Relaxed surfaces of La3ZnO (Pm-3m)

Miller indices refer to the conventional cell with roughly a = 5.0 Å. A slab's termination, or an adsorbate's site, needn't be the most stable one. Unless it was free, the lattice is the bulk crystal's, which may come from another functional.

A (100) slab (9 La, 3 O and 3 Zn atoms), relaxed in r2SCAN+rVV10 with the first 5 atoms held:
15
Lattice="4.995 0 0 0 4.995 0 0 0 28.1275" pbc="T T F"
Zn 0 0 12.815
La 2.497 2.497 12.815
La 2.497 0 15.312
La 0 2.497 15.312
O 2.497 2.497 15.312
La 2.497 2.497 7.854
Zn 0 0 8.361
O 2.497 2.497 10.249
La 2.497 0 10.354
La 0 2.497 10.354
La 2.497 2.497 17.786
Zn 0 0 17.939
La 2.497 0 20.299
La 0 2.497 20.299
O 2.497 2.497 20.35

A (110) slab (12 La, 4 O and 4 Zn atoms), relaxed in r2SCAN+rVV10 with the first 8 atoms held:
20
Lattice="4.995 0 0 0 7.064 0 0 0 29.768" pbc="T T F"
Zn 0 0 13.118
La 0 3.532 13.118
O 2.497 3.532 13.118
La 2.497 1.766 14.884
La 2.497 5.298 14.884
La 0 0 16.65
O 2.497 0 16.65
Zn 0 3.532 16.65
La 2.497 2.353 8.299
O 2.497 0.283 9.429
La 0 6.898 9.357
Zn 0 3.323 9.935
La 2.497 5.231 11.236
La 2.497 1.495 11.605
La 2.497 5.027 18.163
La 2.497 1.699 18.532
Zn 0 6.855 19.833
O 2.497 3.815 20.339
La 0 3.366 20.411
La 2.497 5.885 21.469

A (221) slab (42 La, 14 O and 14 Zn atoms), relaxed in r2SCAN+rVV10 with the first 24 atoms held:
70
Lattice="11.1692 0 0 -4.4677 13.403 0 0 0 27.295" pbc="T T F"
Zn 2.234 0.745 11.983
La 1.117 4.095 11.983
Zn 0 7.446 11.983
La -1.117 10.797 11.983
La 10.052 1.489 12.815
O 3.351 4.84 12.815
La 8.935 4.84 12.815
La 7.818 8.191 12.815
O 1.117 11.541 12.815
La 6.701 11.541 12.815
Zn 6.701 2.234 13.648
La 5.585 5.585 13.648
Zn 4.468 8.935 13.648
La 3.351 12.286 13.648
La 3.351 2.978 14.48
La 2.234 6.329 14.48
O 7.818 6.329 14.48
La 1.117 9.68 14.48
La 0 13.031 14.48
O 5.585 13.031 14.48
La 1.117 0.372 15.312
Zn 0 3.723 15.312
La -1.117 7.074 15.312
Zn -2.234 10.425 15.312
O 1.644 0.583 8.324
La 3.746 1.311 8.343
La 1.61 8.615 8.34
La 4.798 6.143 8.386
La 2.698 12.758 8.474
Zn -0.011 11.321 9.148
Zn 2.307 4.409 9.165
O 5.995 1.354 9.301
O 3.667 8.041 9.285
La -3.153 11.966 9.347
La 0.073 1.892 9.38
La -0.738 5.445 9.538
La -2.305 8.45 9.466
La 7.758 2.851 9.973
La 5.469 9.49 10.087
Zn 6.888 6.047 10.596
Zn 4.766 12.758 10.638
O 9.982 3.399 11.025
La 4.535 3.378 11.133
O 7.792 10.055 11.05
La 2.299 10.024 11.216
La 5.496 0.201 11.383
La 3.179 6.869 11.359
La 8.928 1.35 15.907
La 6.704 8.047 15.934
La 5.53 11.107 16.085
O 3.365 1.138 16.24
La 7.76 4.46 16.164
O 1.135 7.903 16.275
Zn 4.237 5.125 16.689
Zn 1.97 11.858 16.659
La 5.565 2 17.219
La 3.262 8.842 17.289
La -0.425 9.255 17.781
La -1.041 12.583 17.804
La 2.044 2.534 17.937
La 1.065 5.947 17.918
O 7.848 1.924 18.005
O 5.599 8.705 18.002
Zn 11.126 0.115 18.149
Zn 8.896 6.622 18.135
La 5.835 6.488 18.88
La 3.64 13.061 18.85
La 9.633 3.287 18.965
O 0.578 3.962 18.977
La 6.934 10.362 18.958

A (111) slab (30 La, 10 O and 10 Zn atoms), relaxed in r2SCAN+rVV10 with the first 28 atoms held:
50
Lattice="7.064 0 0 0 12.2352 0 0 0 30.0593" pbc="T T F"
Zn 0 0 12.146
La 3.532 0 12.146
La 1.766 3.059 12.146
La 5.298 3.059 12.146
La 0 6.118 12.146
Zn 3.532 6.118 12.146
La 1.766 9.176 12.146
La 5.298 9.176 12.146
O 0 4.078 13.588
O 3.532 10.196 13.588
La 0 2.039 15.03
Zn 3.532 2.039 15.03
La 1.766 5.098 15.03
La 5.298 5.098 15.03
Zn 0 8.157 15.03
La 3.532 8.157 15.03
La 1.766 11.216 15.03
La 5.298 11.216 15.03
O 0 0 16.472
O 3.532 6.118 16.472
La 1.766 1.02 17.914
La 5.298 1.02 17.914
Zn 0 4.078 17.914
La 3.532 4.078 17.914
La 1.766 7.137 17.914
La 5.298 7.137 17.914
La 0 10.196 17.914
Zn 3.532 10.196 17.914
O 0 12.033 8.274
La 3.532 3.829 8.908
La 0 9.914 8.981
La 1.744 0.888 9.264
La 5.32 0.888 9.264
La 1.838 6.916 9.417
La 5.226 6.916 9.417
Zn 0 3.989 9.617
Zn 3.532 10.039 9.654
O 3.532 2.085 10.662
O 0 8.156 10.662
O 3.532 1.993 19.398
O 0 8.157 19.397
Zn 0 0.09 20.442
Zn 3.532 6.274 20.405
La 1.838 9.398 20.642
La 5.226 9.398 20.642
La 1.744 3.19 20.795
La 5.32 3.19 20.795
La 0 6.4 21.079
La 3.532 0.249 21.151
O 0 4.28 21.785
